Relaxed structures from a DFT study of these cases:
- (cyclopentadienyl)tris(dimethylamido)hafnium adsorbed on a full inhibitor layer of pivalic acid (bound by tBuCOOH + OH* → C5H9O2* + H2O; 3.3 per nm²) on amorphous HfO2 with 6.7 OH per nm²
- the reaction O-H* + HfCp(NMe2)3 → O-Hf(C5H5)(NMe2)2* + HNMe2 (HfCp(NMe2)3 = (cyclopentadienyl)tris(dimethylamido)hafnium) at a full inhibitor layer of pivalic acid (bound by tBuCOOH + OH* → C5H9O2* + H2O; 3.3 per nm²) on amorphous HfO2 with 6.7 OH per nm²
- the reaction [C5H9O2]* + HfCp(NMe2)3 → NMe2* + [C5H9O2]Hf(C5H5)(NMe2)2* (HfCp(NMe2)3 = (cyclopentadienyl)tris(dimethylamido)hafnium) at a full inhibitor layer of pivalic acid (bound by tBuCOOH + OH* → C5H9O2* + H2O; 3.3 per nm²) on amorphous HfO2 with 6.7 OH per nm²
- (cyclopentadienyl)tris(dimethylamido)hafnium adsorbed on a full inhibitor layer of pivalic acid (bound by tBuCOOH + OH* → C5H9O2* + H2O; 3.3 per nm²), less one molecule per cell, on amorphous HfO2 with 6.7 OH per nm²
- the reaction [C5H9O2]* + HfCp(NMe2)3 → NMe2* + [C5H9O2]Hf(C5H5)(NMe2)2* (HfCp(NMe2)3 = (cyclopentadienyl)tris(dimethylamido)hafnium) at a full inhibitor layer of pivalic acid (bound by tBuCOOH + OH* → C5H9O2* + H2O; 3.3 per nm²), less one molecule per cell, on amorphous HfO2 with 6.7 OH per nm²
- the reaction O-H* + HfCp(NMe2)3 → O-Hf(C5H5)(NMe2)2* + HNMe2 (HfCp(NMe2)3 = (cyclopentadienyl)tris(dimethylamido)hafnium) at a full inhibitor layer of pivalic acid (bound by tBuCOOH + OH* → C5H9O2* + H2O; 3.3 per nm²), less one molecule per cell, on amorphous HfO2 with 6.7 OH per nm²

They can include metastable forms and reference structures, such as a clean host or a free molecule. Learned potentials proposed many of the starting structures, and made any amorphous part.

A slab (C31H69Hf29N3O67), relaxed in r2SCAN+rVV10 with the first 49 atoms held:
199
Lattice="11.0452 0 0 -0.3012 10.8186 0 0 0 35" pbc="T T F"
H 3.936 6.808 6
O 4.147 7.473 6.655
H 0.503 1.544 7.021
H 2.618 3.776 7.005
O 1.034 0.885 7.479
O 1.971 3.436 7.627
H 6.892 8.544 7.691
O 1.544 9.102 7.869
O 9.528 8.735 8.066
Hf 3.057 7.979 8.209
H 4.377 10.627 8.22
O 2.018 6.307 8.3
O 4.565 9.685 8.311
O 6.901 8.257 8.61
Hf -0.088 9.996 8.559
O 10.165 4.413 8.75
Hf 2.333 1.742 8.914
O 4.261 1.958 8.916
Hf 1.026 4.792 8.981
H 6.879 6.044 8.958
O 9.872 0.572 9.287
O 6.962 5.309 9.578
O 7.571 2.533 9.751
Hf 8.725 8.243 9.782
O 1.72 0.124 9.932
Hf 5.617 9.168 10.042
O 1.548 3.061 10.13
Hf 8.717 4.309 10.109
O 3.958 7.954 10.117
Hf 5.618 2.347 10.356
O 9.403 6.454 10.389
O 10.53 9.066 10.431
O 5.564 0.263 10.567
Hf 8.797 1.012 10.78
O 7.66 9.826 10.836
O 0.983 5.385 10.872
O 5.046 4.194 10.951
O 6.887 7.56 10.973
O 9.74 2.813 11.216
Hf 6.206 5.764 11.69
O 1.466 8.172 11.661
Hf 0.733 10.249 11.7
Hf -0.152 6.857 11.828
Hf 0.517 3.438 11.92
O 7.726 4.499 11.956
O 4.279 2.079 12.061
O 6.846 1.814 12.203
Hf 3.387 7.977 12.179
O 5.192 9.052 12.168
O 10.044 0.171 12.214
O 1.052 1.511 12.381
O 4.151 6.132 12.404
O 10.281 5.023 12.581
O 2.874 10.215 12.559
Hf 5.198 0.327 12.659
O 9.369 8.112 12.719
Hf 3.974 3.941 12.774
Hf 7.346 8.668 12.767
O 2.016 4.103 13.221
O 6.789 6.841 13.445
Hf 7.448 3.193 13.598
O 5.754 4.288 13.584
O 6.631 10.438 13.561
O 0.506 9.899 13.729
O 0.4 6.918 13.845
Hf 10.8 1.064 13.972
O 8.847 1.7 14.143
O 10.957 3.126 14.328
O 2.947 8.172 14.267
Hf 10.288 5.152 14.545
O 4.406 0.497 14.617
Hf 2.362 10.244 14.605
O 8.303 4.689 14.746
Hf 10.09 8.574 14.679
O 3.761 3.193 14.834
O 7.916 8.732 14.85
H 5.288 5.447 15.017
Hf 7.981 0.166 15.14
O 1.583 1.183 15.122
O 6.643 1.939 15.224
Hf 1.805 3.268 15.308
O 9.65 10.528 15.307
Hf 7.455 6.564 15.398
O 9.505 6.795 15.487
Hf 1.8 7.016 15.467
O 0.935 5.161 15.656
O 5.561 5.906 15.835
O 0.634 8.443 15.986
Hf 4.863 2.017 16.052
H 4.104 6.339 16.544
O 2.828 9.799 16.635
H 5.407 4.543 16.86
O 3.16 6.246 16.85
O 7.695 0.01 17.174
O 3.44 1.073 17.263
O 2.171 3.503 17.253
O 4.976 3.755 17.3
O 7.896 5.42 17.324
O 7.513 7.567 17.339
H 8.61 3.053 17.432
H 0.297 0.164 17.458
C 2.646 10.749 17.458
H 9.636 1.596 17.578
O 5.882 1.11 17.744
H 10.614 7.062 17.67
C 7.097 0.873 17.901
C 8.047 6.539 17.887
C 9.035 2.322 18.125
H 10.433 5.356 18.099
H 0.677 8.825 18.113
H 1.011 1.622 18.202
C 0.793 0.563 18.346
Hf 3.385 4.534 18.425
C 10.386 6.375 18.483
H 4.299 9.072 18.715
C 1.767 10.583 18.663
H 9.689 2.857 18.813
H 5.941 8.452 18.841
H 9.309 8.79 18.818
C 7.913 1.626 18.918
H 2.196 8.442 18.892
C 1.361 9.139 18.894
H 6.776 3.478 18.959
C 8.99 6.675 19.061
H 0.114 0.441 19.19
O 5.043 5.902 19.178
H 0.095 6.5 19.26
H 0.758 4 19.369
C 5.108 8.86 19.415
H 8.835 10.724 19.451
C 7.044 2.655 19.62
C 8.979 8.1 19.596
H 2.871 1.481 19.697
O 2.956 6.363 19.653
H 8.996 4.651 19.821
C 4.195 6.642 19.766
C 2.781 0.406 19.851
C 8.462 0.612 19.927
H 7.988 8.415 19.915
H 0.846 9.062 19.855
H 5.42 9.802 19.874
H 3.783 0.003 19.981
H 6.124 2.179 19.953
O 3.251 3.63 20.14
C 8.633 5.629 20.124
H 7.557 5.546 20.267
H 7.652 0.04 20.386
C 0.525 3.967 20.423
H 9.66 8.182 20.447
H 7.578 3.055 20.481
C 4.665 7.881 20.521
H 10.92 1.871 20.638
H 8.987 1.141 20.723
H 2.222 0.213 20.762
H 6.661 7.085 20.84
H 2.653 8.669 20.871
C 0.055 2.826 21.096
H 4.778 2.761 21.05
H 9.107 5.879 21.074
H 1.063 5.992 21.166
C 0.667 5.007 21.363
C 5.868 7.559 21.405
C 3.577 8.483 21.404
H 6.257 8.488 21.831
H 3.935 9.43 21.81
H 6.283 1.155 21.891
H 0.474 0.484 22.029
Hf 2.367 3.239 22.028
H 4.607 0.562 22.067
N 4.788 2.649 22.064
H 5.482 4.632 22.091
H 5.592 6.906 22.235
H 3.355 7.838 22.249
H 3.507 5.779 22.261
C 5.319 1.322 22.382
C 10.889 3.177 22.458
H 6.726 3.431 22.469
C 5.67 3.69 22.605
C 0.215 4.521 22.614
H 1.27 10.183 22.836
C 1.113 0.365 22.903
N 2.122 1.396 22.995
H 10.542 2.519 23.24
C 3.259 5.706 23.328
H 5.471 1.232 23.456
H 0.2 5.078 23.538
H 2.433 6.418 23.512
H 5.463 3.822 23.668
N 2.896 4.362 23.675
H 0.462 0.348 23.794
H 4.135 6.074 23.888
H 3.433 0.158 24.126
C 2.906 1.124 24.187
H 3.641 1.906 24.373
C 2.396 4.293 25.024
H 2.257 1.065 25.076
H 1.962 3.316 25.235
H 1.618 5.053 25.216
H 3.196 4.472 25.76

A slab (C29H62Hf29N2O67), relaxed in r2SCAN+rVV10 with the first 49 atoms held:
189
Lattice="11.0452 0 0 -0.3012 10.8186 0 0 0 35" pbc="T T F"
H 3.936 6.808 6
O 4.147 7.473 6.655
H 0.503 1.544 7.021
H 2.618 3.776 7.005
O 1.034 0.885 7.479
O 1.971 3.436 7.627
H 6.892 8.544 7.691
O 1.544 9.102 7.869
O 9.528 8.735 8.066
Hf 3.057 7.979 8.209
H 4.377 10.627 8.22
O 2.018 6.307 8.3
O 4.565 9.685 8.311
O 6.901 8.257 8.61
Hf -0.088 9.996 8.559
O 10.165 4.413 8.75
Hf 2.333 1.742 8.914
O 4.261 1.958 8.916
Hf 1.026 4.792 8.981
H 6.879 6.044 8.958
O 9.872 0.572 9.287
O 6.962 5.309 9.578
O 7.571 2.533 9.751
Hf 8.725 8.243 9.782
O 1.72 0.124 9.932
Hf 5.617 9.168 10.042
O 1.548 3.061 10.13
Hf 8.717 4.309 10.109
O 3.958 7.954 10.117
Hf 5.618 2.347 10.356
O 9.403 6.454 10.389
O 10.53 9.066 10.431
O 5.564 0.263 10.567
Hf 8.797 1.012 10.78
O 7.66 9.826 10.836
O 0.983 5.385 10.872
O 5.046 4.194 10.951
O 6.887 7.56 10.973
O 9.74 2.813 11.216
Hf 6.206 5.764 11.69
O 1.466 8.172 11.661
Hf 0.733 10.249 11.7
Hf -0.152 6.857 11.828
Hf 0.517 3.438 11.92
O 7.726 4.499 11.956
O 4.279 2.079 12.061
O 6.846 1.814 12.203
Hf 3.387 7.977 12.179
O 5.192 9.052 12.168
O 10.041 0.172 12.215
O 1.053 1.509 12.377
O 4.152 6.135 12.403
O 10.277 5.024 12.574
O 2.871 10.214 12.569
Hf 5.188 0.323 12.667
O 9.369 8.115 12.724
Hf 3.977 3.94 12.769
Hf 7.343 8.672 12.769
O 2.02 4.118 13.215
O 6.798 6.844 13.442
Hf 7.442 3.191 13.6
O 5.755 4.299 13.576
O 6.623 10.437 13.576
O 0.501 9.897 13.729
O 0.397 6.908 13.838
Hf 10.793 1.059 13.966
O 8.843 1.7 14.159
O 10.956 3.124 14.288
O 2.947 8.167 14.268
Hf 10.277 5.145 14.54
O 4.398 0.468 14.639
Hf 2.348 10.224 14.63
O 8.299 4.691 14.744
Hf 10.087 8.577 14.681
O 3.77 3.161 14.804
O 7.912 8.73 14.862
H 5.331 5.443 14.95
O 1.579 1.182 15.117
Hf 7.974 0.174 15.159
O 6.624 1.931 15.209
Hf 1.811 3.26 15.261
O 9.644 10.526 15.305
Hf 7.466 6.584 15.401
Hf 1.787 6.997 15.441
O 9.513 6.795 15.494
O 0.918 5.143 15.657
O 5.567 5.908 15.779
O 0.642 8.435 15.971
Hf 4.853 1.995 16.06
H 4.148 6.324 16.421
O 2.749 9.839 16.683
H 5.48 4.556 16.758
O 3.207 6.229 16.754
O 7.765 0.105 17.214
O 2.228 3.5 17.191
O 5.054 3.776 17.223
O 3.448 1.085 17.338
O 7.868 5.426 17.312
H 0.203 0.323 17.403
O 7.479 7.57 17.353
C 2.58 10.791 17.51
O 5.901 1.137 17.754
H 9.543 1.794 17.751
H 8.499 3.238 17.836
H 10.605 6.992 17.772
C 8.001 6.536 17.901
C 7.105 0.895 17.973
H 1.005 1.747 18.128
H 0.472 8.945 18.067
H 10.371 5.296 18.213
C 0.71 0.709 18.291
Hf 3.452 4.565 18.287
C 8.936 2.416 18.407
C 10.324 6.321 18.584
C 1.621 10.659 18.667
H 4.04 9.125 18.771
H 1.948 8.501 18.895
H 5.728 8.657 18.942
H 9.248 8.766 18.878
C 1.14 9.232 18.871
H 0.015 0.667 19.13
C 7.84 1.582 19.098
O 5.044 5.992 19.12
C 8.911 6.652 19.103
H 9.595 2.836 19.169
H 6.532 3.309 19.27
H 0.001 6.443 19.392
O 2.915 6.318 19.52
C 4.837 8.964 19.496
H 8.807 10.676 19.482
C 8.889 8.074 19.64
H 2.879 1.454 19.743
C 4.137 6.657 19.703
H 8.734 4.62 19.815
H 0.594 9.176 19.815
C 2.534 0.44 19.927
C 6.895 2.481 19.88
H 7.885 8.384 19.921
C 8.457 0.535 20.026
O 3.428 3.61 20
H 0.373 4.005 19.972
H 5.046 9.91 20.002
H 6.028 1.918 20.227
C 8.506 5.624 20.161
H 3.066 10.67 20.301
H 7.439 5.659 20.372
C 4.467 7.886 20.535
H 9.536 8.153 20.518
H 7.381 10.764 20.522
H 1.77 0.466 20.705
H 7.42 2.886 20.746
H 9.038 1.046 20.798
H 6.497 7.2 20.917
H 2.38 8.477 20.898
C 0.519 4.135 21.034
H 9.062 5.801 21.084
H 1.237 6.236 21.186
H 5.707 4.3 21.358
C 5.67 7.663 21.445
C 3.293 8.255 21.439
C 0.972 5.311 21.673
H 0.05 2.117 21.84
H 6.005 8.629 21.832
Hf 2.825 3.643 21.876
C 0.356 3.137 22.021
H 3.56 9.127 22.039
H 5.075 2.029 22.083
H 3.099 7.427 22.126
H 4.545 0.357 22.172
H 5.39 7.037 22.289
C 5.675 4.466 22.436
C 4.451 1.34 22.657
N 3.071 1.782 22.704
H 6.305 5.338 22.651
H 6.159 3.611 22.936
N 4.307 4.666 22.889
H 2.009 10.643 22.902
C 1.072 5.043 23.059
C 0.694 3.702 23.277
C 2.274 0.804 23.401
H 1.229 1.103 23.462
H 4.893 1.256 23.662
H 1.385 5.75 23.812
H 0.686 3.192 24.228
C 4.311 5.077 24.276
H 2.638 0.647 24.429
H 4.815 6.048 24.411
H 3.298 5.17 24.669
H 4.844 4.352 24.911

A slab (C26H61Hf29N3O66), relaxed in r2SCAN+rVV10 with the first 49 atoms held:
185
Lattice="11.0452 0 0 -0.3012 10.8186 0 0 0 32.5" pbc="T T F"
H 3.936 6.808 6
O 4.147 7.473 6.655
H 0.503 1.544 7.021
H 2.618 3.776 7.005
O 1.034 0.885 7.479
O 1.971 3.436 7.627
H 6.892 8.544 7.691
O 1.544 9.102 7.869
O 9.528 8.735 8.066
Hf 3.057 7.979 8.209
H 4.377 10.627 8.22
O 2.018 6.307 8.3
O 4.565 9.685 8.312
O 6.901 8.257 8.61
Hf -0.088 9.996 8.559
O 10.165 4.413 8.75
Hf 2.333 1.742 8.914
O 4.261 1.958 8.916
Hf 1.026 4.792 8.981
H 6.879 6.044 8.958
O 9.872 0.572 9.287
O 6.962 5.309 9.578
O 7.571 2.533 9.751
Hf 8.725 8.243 9.782
O 1.72 0.124 9.932
Hf 5.617 9.168 10.042
O 1.548 3.061 10.13
Hf 8.717 4.309 10.109
O 3.958 7.954 10.117
Hf 5.618 2.347 10.356
O 9.403 6.454 10.389
O 10.53 9.066 10.431
O 5.564 0.263 10.567
Hf 8.797 1.012 10.78
O 7.66 9.826 10.836
O 0.983 5.385 10.872
O 5.046 4.194 10.951
O 6.887 7.56 10.973
O 9.74 2.813 11.216
Hf 6.206 5.764 11.69
O 1.466 8.172 11.661
Hf 0.733 10.249 11.7
Hf -0.152 6.857 11.828
Hf 0.517 3.438 11.92
O 7.726 4.499 11.956
O 4.279 2.079 12.061
O 6.846 1.814 12.203
Hf 3.387 7.977 12.179
O 5.192 9.052 12.168
O 10.004 0.182 12.251
O 1.036 1.496 12.379
O 4.183 6.152 12.375
O 10.27 5.021 12.587
O 2.823 10.187 12.61
Hf 5.127 0.311 12.676
Hf 4.049 3.957 12.803
O 9.396 8.118 12.765
Hf 7.361 8.694 12.754
O 2.058 4.097 13.157
O 6.789 6.871 13.46
O 6.649 10.465 13.526
Hf 7.455 3.201 13.563
O 5.803 4.363 13.579
O 0.459 9.917 13.73
O 0.39 6.831 13.871
Hf 10.798 1.065 14.004
O 8.87 1.757 14.239
O -0.026 3.137 14.208
O 2.975 8.097 14.264
O 3.85 2.828 14.615
Hf 10.239 5.126 14.573
O 4.401 0.228 14.688
Hf 10.114 8.619 14.717
Hf 2.259 10.072 14.747
O 8.272 4.734 14.81
O 7.9 8.744 14.849
O 6.585 1.982 15.037
Hf 7.888 0.204 15.145
Hf 1.907 3.346 15.08
H 5.029 6.235 15.061
O 1.601 1.2 15.164
O 3.207 5.247 15.287
Hf 7.487 6.659 15.382
Hf 1.822 6.828 15.374
O 9.593 10.535 15.381
O 9.53 6.839 15.548
O 0.763 4.995 15.829
O 0.835 8.564 15.836
Hf 4.878 1.786 15.949
O 5.488 6.273 15.92
O 6.563 0.184 16.737
O 2.829 9.898 16.859
O 2.944 3.299 16.979
H 6.461 3.847 17.017
O 5.533 3.579 17.075
Hf 4.113 5.136 17.07
H 6.044 10.162 17.158
O 2.755 6.786 17.263
O 7.487 7.785 17.305
O 7.751 5.622 17.412
O 3.978 0.943 17.713
H 0.258 10.645 17.659
H 2.711 2.944 17.843
H 2.812 7.556 17.834
C 2.913 10.754 17.781
C 7.935 6.77 17.924
H 10.621 7.141 17.946
H 1.049 1.429 18.218
H 9.815 1.952 18.227
H 10.236 5.471 18.362
C 0.95 0.382 18.514
H 1.297 8.633 18.507
H 8.089 1.842 18.583
H 8.888 3.42 18.55
C 10.227 6.496 18.734
C 9.006 2.368 18.848
H 9.241 9.034 18.79
O 4.93 6.263 18.89
C 1.997 10.622 18.985
O 3.465 4.667 19.137
C 8.813 6.937 19.147
H 6.734 0.27 19.166
H 0.227 0.329 19.335
C 1.792 9.151 19.329
C 4.135 5.625 19.645
H -0.155 6.561 19.601
C 8.84 8.398 19.582
H 2.747 8.667 19.557
H 7.839 8.758 19.819
H 8.256 4.991 19.947
H 2.977 1.636 19.954
H 0.344 2.619 20.093
H 6.035 2.685 20.073
C 6.477 0.506 20.187
C 2.833 0.579 20.186
H 1.158 9.064 20.214
N 9.299 2.241 20.268
H 10.387 4.06 20.279
C 8.294 6.034 20.267
H 3.794 0.183 20.518
H 9.465 8.516 20.469
C 10.493 3.013 20.594
H 7.289 6.331 20.571
C 6.11 1.787 20.671
H 1.951 6.808 20.819
H 4.218 8.105 20.924
H 2.124 0.501 21.012
H 1.945 5.07 21.138
C 3.935 5.952 21.113
H 8.956 6.106 21.134
H 6.396 9.377 21.232
H 5.683 7.218 21.324
C 6.145 10.424 21.273
C 2.428 6.014 21.394
C 4.608 7.263 21.496
H 4.064 3.85 21.636
H 10.679 3.008 21.671
H 5.618 4.701 21.715
Hf 8.295 1.282 21.794
C 4.546 4.789 21.906
H -0.084 9.795 21.945
H 0.04 0.736 21.969
C 5.854 1.67 22.059
H 7.96 4.167 22.214
C 6.065 0.32 22.431
H 2.266 6.217 22.455
N 9.044 10.498 22.513
C 10.486 10.634 22.479
H 4.44 7.467 22.556
H 5.57 2.466 22.729
H 9.103 8.389 22.69
H 4.404 4.963 22.976
C 8.262 3.935 23.24
H 7.593 9.15 23.22
C 8.675 9.275 23.186
N 8.667 2.552 23.352
H 5.671 10.739 23.43
H 9.084 4.62 23.499
H -0.126 10.659 23.492
H 7.415 4.179 23.903
H 9.046 9.265 24.223
C 9.069 2.23 24.702
H 9.38 1.187 24.768
H 9.91 2.861 25.031
H 8.252 2.39 25.424

A slab (C26H61Hf29N3O66), relaxed in r2SCAN+rVV10 with the first 49 atoms held:
185
Lattice="11.0452 0 0 -0.3012 10.8186 0 0 0 32.5" pbc="T T F"
H 3.936 6.808 6
O 4.147 7.473 6.655
H 0.503 1.544 7.021
H 2.618 3.776 7.005
O 1.034 0.885 7.479
O 1.971 3.436 7.627
H 6.892 8.544 7.691
O 1.544 9.102 7.869
O 9.528 8.735 8.066
Hf 3.057 7.979 8.209
H 4.377 10.627 8.22
O 2.018 6.307 8.3
O 4.565 9.685 8.312
O 6.901 8.257 8.61
Hf -0.088 9.996 8.559
O 10.165 4.413 8.75
Hf 2.333 1.742 8.914
O 4.261 1.958 8.916
Hf 1.026 4.792 8.981
H 6.879 6.044 8.958
O 9.872 0.572 9.287
O 6.962 5.309 9.578
O 7.571 2.533 9.751
Hf 8.725 8.243 9.782
O 1.72 0.124 9.932
Hf 5.617 9.168 10.042
O 1.548 3.061 10.13
Hf 8.717 4.309 10.109
O 3.958 7.954 10.117
Hf 5.618 2.347 10.356
O 9.403 6.454 10.389
O 10.53 9.066 10.431
O 5.564 0.263 10.567
Hf 8.797 1.012 10.78
O 7.66 9.826 10.836
O 0.983 5.385 10.872
O 5.046 4.194 10.951
O 6.887 7.56 10.973
O 9.74 2.813 11.216
Hf 6.206 5.764 11.69
O 1.466 8.172 11.661
Hf 0.733 10.249 11.7
Hf -0.152 6.857 11.828
Hf 0.517 3.438 11.92
O 7.726 4.499 11.956
O 4.279 2.079 12.061
O 6.846 1.814 12.203
Hf 3.387 7.977 12.179
O 5.192 9.052 12.168
O 10.006 0.184 12.251
O 1.038 1.499 12.382
O 4.183 6.152 12.368
O 10.27 5.024 12.594
O 2.822 10.185 12.626
Hf 5.122 0.31 12.687
Hf 4.043 3.965 12.79
O 9.4 8.119 12.771
Hf 7.36 8.692 12.755
O 2.05 4.108 13.152
O 6.789 6.871 13.466
O 6.645 10.457 13.525
Hf 7.45 3.199 13.563
O 5.796 4.361 13.577
O 0.462 9.915 13.727
O 0.384 6.834 13.877
Hf 10.798 1.063 14.005
O 8.872 1.764 14.247
O -0.027 3.137 14.209
O 2.986 8.082 14.259
O 3.832 2.817 14.574
Hf 10.236 5.127 14.579
O 4.395 0.202 14.717
Hf 10.122 8.62 14.719
O 8.27 4.741 14.814
Hf 2.252 10.057 14.771
O 7.908 8.743 14.853
O 6.559 1.958 14.999
Hf 7.891 0.204 15.141
Hf 1.9 3.339 15.067
H 5.039 6.253 15.069
O 1.599 1.187 15.168
O 3.208 5.229 15.275
Hf 7.496 6.674 15.394
Hf 1.831 6.817 15.361
O 9.597 10.532 15.373
O 9.539 6.845 15.567
O 0.768 4.99 15.835
O 0.879 8.587 15.824
Hf 4.85 1.818 15.922
O 5.491 6.282 15.932
O 6.646 0.204 16.772
O 2.982 3.256 16.942
O 5.536 3.599 17.041
H 6.465 3.866 16.999
O 2.945 9.661 16.966
Hf 4.103 5.139 17.062
O 2.797 6.824 17.237
O 7.447 7.804 17.321
H 6.254 10.212 17.287
O 7.753 5.646 17.425
O 3.947 0.86 17.557
H 2.915 7.73 17.555
H 2.72 2.895 17.795
C 3.313 10.487 17.835
C 7.855 6.788 17.971
H 10.455 6.323 18.294
H 10.208 8.073 18.265
H 9.434 10.623 18.302
H 0.014 0.937 18.564
H 8.012 1.531 18.578
H 9.307 2.735 18.727
C 10.079 7.173 18.869
O 4.997 6.112 18.962
H 5.229 8.931 18.966
C 10.329 0.295 19.09
O 3.407 4.625 19.088
C 8.69 2.017 19.296
C 8.604 6.97 19.273
H 1.556 8.978 19.265
C 3.423 10.114 19.307
H 5.533 10.659 19.304
H 3.012 7.972 19.356
H 8.122 9.086 19.376
C 4.906 9.799 19.548
H 8.939 4.862 19.621
H 10.578 10.329 19.616
C 4.207 5.426 19.677
C 2.564 8.91 19.681
H 10.682 7.274 19.776
H 2.261 0.765 19.938
H 3.923 1.378 19.921
N 9.497 1.043 20.004
H 8.071 2.595 19.991
C 8.098 8.205 20.016
C 3.304 0.508 20.143
C 8.486 5.713 20.128
H 7.441 5.465 20.321
H 7.071 8.06 20.356
H 5.057 9.565 20.603
H 10.745 3.887 20.787
H 2.484 8.857 20.768
H 8.729 8.407 20.885
H 8.997 5.869 21.082
H 3.399 0.271 21.206
H 2.094 4.821 21.235
C 4.165 5.485 21.194
H 4.112 3.31 21.327
H 2.278 6.577 21.291
H 7.087 10.741 21.265
H 5.75 3.988 21.4
H 4.654 7.589 21.364
H 1.6 2.126 21.47
H 6.052 6.523 21.503
H 6.054 1.03 21.626
C 2.702 5.63 21.631
C 10.845 3.407 21.749
C 4.711 4.141 21.703
H 0.778 10.306 21.696
C 4.998 6.631 21.751
H 0.186 8.648 21.815
Hf 9.699 1.18 22.042
C 6.882 0.459 22.074
C 0.797 2.465 22.108
C 0.227 9.616 22.341
N 9.953 10.121 22.634
H 2.644 5.602 22.722
H 6.137 10.524 22.746
N 7.808 1.329 22.779
H 4.666 4.131 22.794
H 4.904 6.648 22.84
C 9.996 3.58 22.861
H 9.121 4.212 22.896
H 9.152 8.228 23.13
H 0.828 9.462 23.254
C 0.571 2.071 23.447
H 6.257 2.564 23.492
C 9.248 9.245 23.543
H 8.245 9.624 23.743
C 7.137 2.015 23.855
C 10.469 2.749 23.91
H 1.154 1.354 24.006
H 7.799 2.727 24.346
H 9.774 9.148 24.506
H 6.778 1.308 24.619
H 10.03 2.647 24.891
